Relaxed structures from a DFT study of an O vacancy near the interface of SiO2 on Si0.75Ge0.25(110) strained to Si

They can include metastable forms and reference structures, such as a clean host or a free molecule. Learned potentials proposed many of the starting structures, and made any amorphous part.

A periodic cell (Ge24H6O72Si128, charge +2), relaxed in HSE06:
230
Lattice="10.8886 0 0 0 11.5491 0 -0.1192 0.8476 31.2664" pbc="T T T"
Si 7.967 2.201 0.631
Si 1.548 4.032 0.636
Si 7.997 6.102 0.636
Si 2.883 6.009 0.667
Si 1.477 7.871 0.659
Si 2.75 9.85 0.704
Si 6.669 0.25 0.846
Si 3.008 2.205 0.846
Si 6.706 4.162 0.848
Si 8.122 9.992 0.778
Si 6.76 8.075 0.853
Si 1.663 0.311 1.059
Si 9.501 2.235 2.481
Si 0.047 4.124 2.512
Si 9.515 6.026 2.474
Ge 0.042 7.946 2.585
Si 9.552 9.905 2.622
Si 10.851 0.311 2.65
Si 4.04 6.056 2.713
Si 4.018 9.932 2.721
Si 5.413 0.246 2.793
Ge 5.446 4.154 2.833
Ge 5.427 8.001 2.799
Si 4.136 2.176 2.86
Si 8.176 2.202 4.489
Si 1.312 4.173 4.529
Si 8.226 6.051 4.505
Si 1.279 0.277 4.635
Si 6.823 0.285 4.64
Si 2.697 6.056 4.618
Si 1.323 7.944 4.627
Ge 8.208 9.894 4.617
Ge 2.641 2.212 4.675
Si 6.885 4.142 4.691
Si 6.836 7.948 4.697
Ge 2.669 9.9 4.662
Ge 9.481 2.179 6.501
Ge -0.004 4.158 6.521
Si 4.101 6.048 6.522
Si 9.515 6.099 6.477
Si 10.855 0.249 6.566
Si 5.481 0.257 6.572
Ge 4.108 2.213 6.618
Si 5.49 4.155 6.576
Si -0.004 7.983 6.564
Si 5.451 7.971 6.594
Si 4.109 9.9 6.585
Si 9.533 9.885 6.597
Ge 8.139 6.067 8.432
Ge 1.366 0.269 8.507
Si 6.809 0.266 8.501
Si 2.715 2.225 8.547
Si 8.133 2.194 8.481
Si 1.352 4.111 8.499
Si 6.79 4.108 8.509
Ge 2.732 6.054 8.487
Si 1.356 8 8.488
Si 6.765 8.009 8.542
Si 2.754 9.874 8.513
Si 8.158 9.898 8.507
Si 9.499 2.189 10.4
Si -0.003 4.085 10.416
Si 4.089 6.09 10.443
Ge 9.561 6.065 10.402
Si 0.03 8.024 10.435
Si 9.525 9.9 10.421
Si 4.025 2.203 10.476
Ge 5.425 4.128 10.467
Si 5.439 7.989 10.487
Si 4.049 9.863 10.477
Si -0.03 11.822 10.457
Ge 5.415 11.815 10.45
Si 8.139 2.193 12.32
Si 1.329 4.1 12.35
Si 2.683 2.186 12.396
Si 6.793 4.094 12.415
Ge 2.681 6.067 12.36
Ge 8.141 6.056 12.378
Si 1.317 8.025 12.408
Si 6.752 7.994 12.439
Si 2.714 9.901 12.417
Ge 8.169 9.898 12.39
Si 1.353 11.804 12.365
Si 6.787 11.836 12.404
Ge 9.53 2.215 14.246
Si 4.064 2.168 14.296
Si 5.426 4.07 14.322
Si 0.013 4.154 14.285
Ge 4.106 6.067 14.339
Si 9.541 6.067 14.293
Si -0.021 7.983 14.349
Ge 0.019 11.777 14.348
Si 5.423 11.823 14.317
Si 5.426 8.037 14.39
Si 4.037 9.922 14.383
Si 9.488 9.861 14.381
Si 1.468 4.097 16.129
Si 2.781 2.166 16.247
Si 6.751 4.087 16.242
Ge 8.071 6.062 16.164
Si 6.754 11.82 16.248
Ge 8.198 2.184 16.255
Si 2.729 6.034 16.273
Si 8.072 9.901 16.263
Si 1.359 11.849 16.328
Ge 1.315 7.976 16.355
Si 6.681 8.017 16.384
Si 2.714 9.928 16.366
Si 0.177 4.192 18.021
Si 9.518 5.944 18.006
Si 4.117 2.181 18.192
Si 9.667 2.324 18.154
Si 5.455 4.099 18.202
Si 4.037 5.963 18.212
Si 10.665 7.974 18.234
Si 9.407 9.971 18.169
Si -0.039 11.811 18.241
Si 5.452 11.801 18.205
Si 5.263 7.942 18.355
Si 3.996 9.98 18.37
O 8.59 5.513 19.302
H 3.198 2.181 19.369
O 8.653 2.758 19.382
O 1.014 4.336 19.448
O 6.438 11.754 19.53
O 6.394 4.091 19.565
O 3.147 5.887 19.598
O 8.537 10.127 19.572
O 0.832 11.57 19.624
O 6.072 7.705 19.799
O 3.114 10.271 19.755
Si 7.972 4.138 19.885
Si 1.901 5.281 20.41
Si 0.3 7.889 20.506
Si 7.43 10.89 20.452
Si 1.75 10.627 20.554
O 1.053 6.527 20.999
O 1.076 9.231 21.011
H 9.874 7.912 21.177
Si 6.097 8.239 21.306
O 6.642 9.756 21.305
O 8.281 4.188 21.447
O 8.088 11.913 21.527
O 2.404 4.373 21.649
O 4.625 8.263 22.018
O 1.905 11.44 21.953
O 6.96 7.28 22.309
O 4.883 3.949 22.515
Si 3.303 3.635 22.733
O 3.083 2.021 22.755
Si 8.688 4.678 22.895
Si 7.671 0.874 22.996
O 6.604 2.069 22.98
O 9.168 6.23 23.021
Si 1.943 0.957 23.145
O 0.601 1.744 23.548
Si 6.059 3.476 23.532
O 9.894 3.781 23.452
Si 8.072 7.328 23.486
Si 4.479 8.346 23.614
O 7.307 4.482 23.736
O 8.421 8.921 23.682
O 8.974 1.306 23.834
O 6.963 11.209 23.772
O 3.233 9.319 24
Si 10.14 2.362 24.163
O 2.919 4.099 24.248
O 4.093 6.905 24.252
O 5.82 8.953 24.291
Si 7.217 9.772 24.406
O 2.222 11.647 24.531
H 0.178 9.415 24.621
O 5.361 3.374 24.997
O 7.769 6.905 25.046
Si 2.433 10.178 25.061
O 0.883 9.346 25.283
Si 3.902 3.834 25.509
O 10.136 2.625 25.773
Si 3.584 6.71 25.779
O 1.972 7.008 25.894
O 10.2 7.397 25.98
O 7.619 10.02 25.955
O 9.172 5.023 26.309
O 3.927 5.24 26.323
Si 8.791 6.584 26.257
O 3.363 2.636 26.428
Si 0.755 7.925 26.352
H 6.612 0.773 26.486
O 4.353 7.829 26.636
O 2.894 10.003 26.58
Si 9.511 3.57 26.928
Si 6.769 10.957 26.983
O 5.336 10.267 27.173
Si 4.134 9.255 27.349
O 1.504 1.174 27.579
O 8.184 2.936 27.616
O 8.178 7.115 27.643
Si 2.76 2.187 27.828
O 0.939 8.429 27.854
O 10.559 3.769 28.145
O 7.467 10.956 28.437
O 9.858 12.056 28.371
O 2.195 3.491 28.621
O 9.661 9.497 28.741
O 3.85 1.431 28.758
Si 0.524 12.229 28.765
O 7.358 5.029 28.916
O 3.879 8.917 28.9
Si 7.476 3.438 28.988
Si 7.463 6.619 29.003
O 5.973 2.872 29.084
O 5.967 7.237 29.092
Si 0.329 9.284 29.1
Si 8.926 10.906 29.065
Si 0.727 3.468 29.31
O 1.022 10.762 29.253
O 0.585 1.896 29.885
Si 4.845 2.047 29.882
Si 4.798 8.009 29.898
O 8.352 3.004 30.297
O 8.36 7.016 30.3
O 0.594 4.546 30.491
O 0.535 8.536 30.494
O 3.818 6.972 30.658
O 8.896 11.07 30.663
O 5.568 0.918 30.774
H 3.543 10.866 30.822
O 3.964 2.981 30.871
O 5.509 9.029 30.917
H 5.6 5.023 31.006

A periodic cell (Ge24H6O72Si128, charge +1, net moment 1 μB), relaxed in HSE06:
230
Lattice="10.8886 0 0 0 11.5491 0 -0.1192 0.8476 31.2664" pbc="T T T"
Si 1.564 4.093 0.602
Si 1.549 0.315 0.672
Si 7.993 2.192 0.663
Si 2.909 6.035 0.718
Si 8.014 6.098 0.653
Si 1.513 7.897 0.658
Si 2.779 9.878 0.739
Si 2.962 2.201 0.783
Si 8.101 9.953 0.837
Si 6.679 0.246 0.856
Si 6.73 4.154 0.856
Si 6.754 8.046 0.891
Si 0.045 0.313 2.536
Si 9.538 2.211 2.487
Si 0.058 4.126 2.486
Si 9.537 6.029 2.481
Ge 0.052 7.957 2.571
Si 9.583 9.936 2.634
Si 4.066 6.056 2.747
Si 4.035 9.912 2.721
Si 5.393 0.257 2.786
Si 4.092 2.185 2.8
Ge 5.442 4.133 2.826
Ge 5.431 7.999 2.833
Si 8.191 2.197 4.481
Si 1.318 4.166 4.511
Si 8.236 6.047 4.504
Si 1.27 0.277 4.565
Si 6.819 0.293 4.625
Si 2.695 6.053 4.624
Si 1.332 7.951 4.616
Ge 8.221 9.909 4.614
Ge 2.647 2.205 4.653
Si 6.894 4.135 4.674
Si 6.866 7.948 4.699
Ge 2.677 9.91 4.652
Si -0.013 0.247 6.523
Ge 9.492 2.171 6.494
Ge 0.004 4.153 6.507
Si 4.109 6.047 6.518
Si 9.526 6.093 6.471
Si 5.486 0.259 6.563
Ge 4.107 2.211 6.597
Si 5.497 4.149 6.56
Si -0.001 7.985 6.551
Si 5.46 7.975 6.584
Si 4.112 9.901 6.575
Si 9.54 9.893 6.592
Ge 8.142 6.066 8.421
Ge 1.367 0.269 8.48
Si 6.812 0.266 8.492
Si 2.722 2.223 8.532
Si 8.141 2.191 8.473
Si 1.357 4.107 8.486
Si 6.794 4.104 8.495
Ge 2.735 6.053 8.479
Si 1.358 8 8.477
Si 6.768 8.009 8.534
Si 2.758 9.875 8.504
Si 8.164 9.9 8.501
Si 9.501 2.187 10.395
Si 0 4.083 10.405
Si 4.09 6.088 10.436
Ge 9.561 6.063 10.393
Si 0.032 8.023 10.426
Si 9.527 9.9 10.415
Si -0.025 11.82 10.437
Ge 5.416 11.814 10.441
Si 4.024 2.201 10.465
Ge 5.427 4.125 10.453
Si 5.441 7.988 10.48
Si 4.049 9.861 10.47
Si 8.138 2.191 12.316
Si 1.326 4.098 12.342
Si 2.682 2.184 12.386
Si 6.79 4.093 12.402
Ge 2.679 6.065 12.354
Ge 8.141 6.054 12.372
Si 1.314 8.023 12.401
Si 6.75 7.992 12.433
Si 2.713 9.9 12.41
Ge 8.168 9.897 12.385
Si 1.35 11.802 12.353
Si 6.784 11.834 12.397
Ge 9.524 2.213 14.247
Si 4.058 2.166 14.289
Si 5.421 4.068 14.307
Si 0.008 4.152 14.278
Ge 4.1 6.065 14.336
Si 9.536 6.066 14.292
Si -0.026 7.982 14.344
Ge 0.014 11.774 14.338
Si 5.42 11.822 14.311
Si 5.422 8.035 14.385
Si 4.032 9.921 14.378
Si 9.482 9.859 14.378
Si 1.457 4.095 16.125
Si 2.772 2.163 16.238
Si 6.744 4.083 16.226
Ge 8.065 6.058 16.167
Si 6.748 11.817 16.244
Ge 8.193 2.182 16.261
Si 2.719 6.032 16.27
Si 8.068 9.898 16.264
Si 1.349 11.848 16.322
Ge 1.305 7.975 16.353
Si 6.673 8.014 16.381
Si 2.707 9.929 16.361
Si 0.168 4.188 18.019
Si 9.507 5.938 18.014
Si 4.107 2.179 18.181
Si 9.656 2.324 18.167
Si 5.443 4.095 18.176
Si 4.026 5.957 18.207
Si 10.654 7.969 18.235
Si 9.398 9.971 18.173
Si -0.045 11.81 18.24
Si 5.447 11.801 18.2
Si 5.248 7.94 18.347
Si 3.989 9.98 18.363
O 8.594 5.507 19.323
H 3.195 2.184 19.363
O 8.662 2.763 19.412
O 1.009 4.329 19.444
O 6.385 4.084 19.534
O 6.436 11.765 19.524
O 3.152 5.864 19.603
O 8.533 10.138 19.579
O 0.827 11.565 19.623
O 6.049 7.709 19.796
O 3.109 10.269 19.75
Si 7.953 4.137 19.894
Si 1.898 5.266 20.412
Si 0.296 7.878 20.504
Si 7.421 10.9 20.455
Si 1.745 10.62 20.551
O 1.056 6.518 20.995
O 1.073 9.221 21.002
H 9.877 7.895 21.19
Si 6.067 8.252 21.3
O 6.622 9.765 21.294
O 8.179 4.198 21.468
O 8.07 11.917 21.538
O 2.385 4.352 21.652
O 4.596 8.291 22.011
O 1.9 11.424 21.953
O 6.922 7.284 22.299
O 4.85 3.936 22.547
O 3.061 2.001 22.774
Si 3.27 3.617 22.752
Si 8.622 4.66 22.917
Si 7.65 0.869 23.012
O 6.569 2.051 22.996
O 9.107 6.211 23.036
Si 1.917 0.935 23.152
O 9.851 3.761 23.415
O 0.568 1.728 23.516
Si 8.028 7.331 23.482
Si 6.009 3.442 23.574
Si 4.458 8.351 23.611
O 8.396 8.921 23.662
O 7.259 4.446 23.788
O 6.943 11.202 23.779
O 8.947 1.303 23.858
O 3.206 9.307 24.015
Si 10.124 2.361 24.156
O 4.1 6.893 24.223
O 2.864 4.081 24.26
O 5.797 8.959 24.286
Si 7.201 9.765 24.412
O 2.168 11.622 24.54
H 0.139 9.435 24.686
O 5.277 3.296 25.021
O 7.702 6.934 25.042
Si 2.408 10.159 25.087
O 0.867 9.318 25.315
Si 3.829 3.803 25.538
Si 3.571 6.694 25.744
O 10.168 2.655 25.752
O 1.952 6.964 25.799
O 10.168 7.353 25.918
O 7.622 10 25.953
O 9.068 5.007 26.221
Si 8.741 6.579 26.232
O 3.918 5.233 26.304
Si 0.731 7.842 26.321
H 6.621 0.743 26.522
O 3.21 2.676 26.49
O 4.314 7.822 26.609
O 2.9 10.007 26.595
Si 9.559 3.621 26.905
Si 6.79 10.925 27.012
O 5.357 10.228 27.192
Si 4.133 9.236 27.36
O 8.18 7.109 27.637
O 8.315 2.923 27.671
O 0.927 8.257 27.84
O 1.405 1.367 27.872
Si 2.691 2.333 27.973
O 10.666 3.976 28.023
O 7.521 10.917 28.443
O 9.911 12.043 28.584
O 2.282 3.707 28.725
O 9.702 9.452 28.721
O 3.839 1.557 28.808
Si 0.981 4.678 28.853
O 7.441 5.016 28.92
O 3.894 8.873 28.902
Si 7.561 3.424 29.02
Si 7.48 6.608 29.012
Si 0.582 12.124 29.007
O 6.049 2.869 29.081
O 5.967 7.187 29.085
Si 0.369 9.184 29.062
O 1.15 10.601 29.058
Si 8.961 10.841 29.123
Si 4.889 2.113 29.911
Si 4.818 7.981 29.911
O 8.403 2.994 30.341
O 8.361 7.036 30.307
O 0.699 1.274 30.449
O 0.609 4.873 30.422
O 0.567 8.504 30.494
O 3.842 6.963 30.694
O 8.876 10.904 30.717
O 5.586 0.942 30.773
O 4.054 3.069 30.911
O 5.558 9.003 30.903
H 3.596 10.769 30.858
H 5.652 5.033 30.993

A periodic cell (Ge24H6O72Si128), relaxed in HSE06:
230
Lattice="10.8886 0 0 0 11.5491 0 -0.1192 0.8476 31.2664" pbc="T T T"
Si 1.501 4.181 0.467
Si 1.514 0.342 0.631
Si 7.976 6.106 0.648
Si 7.933 2.183 0.682
Si 2.872 2.272 0.746
Si 2.86 6.097 0.702
Si 1.47 7.97 0.734
Si 2.762 9.922 0.767
Si 8.069 9.962 0.791
Si 6.616 0.244 0.863
Si 6.694 4.165 0.864
Si 6.72 8.059 0.86
Si 0.018 4.157 2.41
Si 0.014 0.335 2.511
Si 9.504 2.232 2.478
Si 9.498 6.056 2.477
Ge 0.01 7.988 2.625
Si 9.537 9.965 2.613
Si 4.028 6.083 2.73
Si 4.013 9.937 2.741
Si 5.346 0.291 2.798
Si 4.025 2.218 2.77
Ge 5.395 4.153 2.825
Ge 5.405 8.02 2.813
Si 1.237 0.295 4.548
Si 8.167 2.225 4.479
Si 1.282 4.188 4.46
Si 8.203 6.066 4.5
Si 6.784 0.329 4.627
Ge 2.609 2.227 4.642
Si 2.664 6.072 4.613
Si 1.3 7.97 4.647
Ge 8.182 9.94 4.597
Si 6.856 4.155 4.67
Si 6.835 7.97 4.684
Ge 2.645 9.929 4.662
Si 10.85 0.265 6.512
Ge 9.469 2.193 6.488
Ge -0.016 4.173 6.479
Si 4.083 6.063 6.507
Si 9.498 6.108 6.467
Si 5.459 0.282 6.567
Ge 4.074 2.232 6.588
Si 5.471 4.166 6.562
Si 5.436 7.992 6.575
Si 10.856 8.003 6.57
Si 4.089 9.921 6.578
Si 9.509 9.914 6.579
Ge 8.123 6.078 8.421
Ge 1.347 0.283 8.471
Si 6.792 0.284 8.492
Si 2.701 2.239 8.529
Si 8.126 2.207 8.471
Si 1.336 4.124 8.471
Si 6.774 4.117 8.496
Ge 2.717 6.068 8.474
Si 1.337 8.015 8.486
Si 6.748 8.023 8.527
Si 2.741 9.889 8.508
Si 8.143 9.916 8.494
Si 9.49 2.199 10.39
Si -0.01 4.096 10.4
Si 4.077 6.099 10.43
Ge 9.546 6.074 10.393
Si 0.018 8.034 10.434
Si 9.512 9.912 10.408
Si -0.036 11.831 10.435
Ge 5.404 11.827 10.444
Si 4.008 2.213 10.463
Ge 5.415 4.136 10.459
Si 5.431 7.999 10.48
Si 4.037 9.872 10.473
Si 8.134 2.199 12.314
Si 1.32 4.107 12.342
Si 2.676 2.192 12.389
Si 6.782 4.098 12.41
Ge 2.676 6.073 12.351
Ge 8.135 6.059 12.377
Si 1.308 8.03 12.405
Si 6.743 7.999 12.435
Si 2.709 9.907 12.417
Ge 8.161 9.905 12.38
Si 1.345 11.809 12.352
Si 6.777 11.843 12.399
Ge 9.525 2.218 14.24
Si 4.055 2.17 14.295
Si 5.423 4.07 14.323
Si 0.012 4.155 14.286
Ge 4.102 6.068 14.33
Si 9.536 6.067 14.294
Si -0.025 7.984 14.348
Ge 0.018 11.779 14.341
Si 5.419 11.827 14.318
Si 5.426 8.038 14.395
Si 4.032 9.923 14.386
Si 9.485 9.864 14.368
Si 1.462 4.093 16.141
Si 6.747 4.087 16.249
Ge 8.077 6.056 16.175
Si 6.757 11.822 16.247
Si 2.78 2.16 16.253
Ge 8.204 2.188 16.256
Si 2.727 6.03 16.263
Si 8.077 9.903 16.251
Si 1.352 11.843 16.331
Ge 1.309 7.971 16.357
Si 6.687 8.017 16.391
Si 2.713 9.922 16.372
Si 9.521 5.933 18.025
Si 0.191 4.187 18.055
Si 4.124 2.172 18.197
Si 9.671 2.319 18.163
Si 5.453 4.098 18.215
Si 4.035 5.968 18.2
Si 10.664 7.966 18.239
Si 9.404 9.956 18.162
Si 5.459 11.787 18.207
Si -0.04 11.802 18.256
Si 5.276 7.931 18.373
Si 4.001 9.971 18.378
O 8.59 5.498 19.315
H 3.203 2.171 19.371
O 8.634 2.747 19.369
O 1.037 4.332 19.476
O 8.504 10.063 19.542
O 6.44 11.719 19.528
O 6.392 4.093 19.574
O 3.124 5.929 19.567
O 0.853 11.582 19.619
O 6.067 7.648 19.809
O 3.128 10.286 19.752
Si 7.971 4.125 19.908
Si 1.911 5.314 20.426
Si 0.29 7.915 20.517
Si 7.415 10.826 20.452
Si 1.771 10.65 20.574
O 1.032 6.545 20.988
O 1.086 9.248 20.977
H 9.863 7.945 21.179
Si 6.095 8.164 21.336
O 6.609 9.697 21.284
O 8.302 4.146 21.459
O 8.108 11.834 21.505
O 2.467 4.481 21.682
O 1.947 11.46 21.949
O 4.627 8.156 22.033
O 7.007 7.212 22.296
O 4.934 3.949 22.528
O 3.073 2.085 22.633
Si 3.345 3.673 22.742
O 6.652 2.022 22.907
Si 8.716 4.612 22.924
Si 7.7 0.808 22.978
O 9.201 6.164 23.004
Si 2.051 0.959 23.172
Si 6.091 3.394 23.528
O 9.925 3.699 23.453
Si 8.137 7.3 23.474
O 0.675 1.677 23.631
Si 4.433 8.305 23.635
O 8.409 8.904 23.609
O 9.013 1.24 23.788
O 7.331 4.409 23.757
O 6.961 11.167 23.754
O 3.214 9.285 23.973
Si 10.18 2.275 24.177
O 2.983 4.075 24.277
O 4.05 6.862 24.278
O 5.822 8.887 24.252
Si 7.211 9.717 24.38
O 2.61 11.739 24.485
O 0.778 9.963 24.868
O 5.374 3.173 24.97
Si 2.368 10.219 24.985
O 7.933 6.929 25.055
H 0.4 9.106 25.064
Si 3.97 3.753 25.531
O 10.105 2.536 25.783
Si 3.668 6.619 25.838
O 7.599 9.947 25.929
O 2.074 6.707 26.142
O 8.859 4.817 26.248
O 4.197 5.162 26.302
Si 8.814 6.428 26.316
O 10.38 6.9 26.34
H 6.678 0.723 26.492
O 3.297 2.648 26.478
O 2.865 9.943 26.509
O 4.42 7.804 26.625
Si 9.444 3.473 26.924
Si 6.781 10.894 26.97
Si 0.86 6.719 27.228
O 5.316 10.274 27.153
Si 4.103 9.248 27.283
O 8.117 7.02 27.645
O 8.218 2.771 27.719
O 1.374 1.391 27.833
Si 2.644 2.38 27.919
O 10.522 3.875 28.06
O 1.025 8.04 28.154
O 7.513 10.854 28.408
O 2.196 3.824 28.519
Si 0.864 4.76 28.637
O 9.906 12 28.551
O 9.718 9.408 28.706
O 3.717 1.619 28.865
O 3.897 8.902 28.851
Si 0.583 12.088 28.949
Si 7.505 3.36 29.047
O 7.417 4.954 28.966
Si 7.434 6.551 29.022
O 1.16 10.569 29.013
O 5.98 2.853 29.116
O 5.928 7.135 29.126
Si 0.374 9.149 29.115
Si 8.958 10.792 29.076
Si 4.797 2.146 29.939
Si 4.785 8.01 29.871
O 0.659 5.075 30.229
O 8.328 6.999 30.31
O 0.688 1.239 30.405
O 8.35 2.94 30.373
O 3.78 7.032 30.679
O 0.419 8.666 30.651
O 8.835 10.897 30.677
O 5.464 0.972 30.826
O 3.991 3.156 30.911
O 5.534 9.024 30.874
H 3.57 10.754 30.881
H 5.608 5.059 31.009
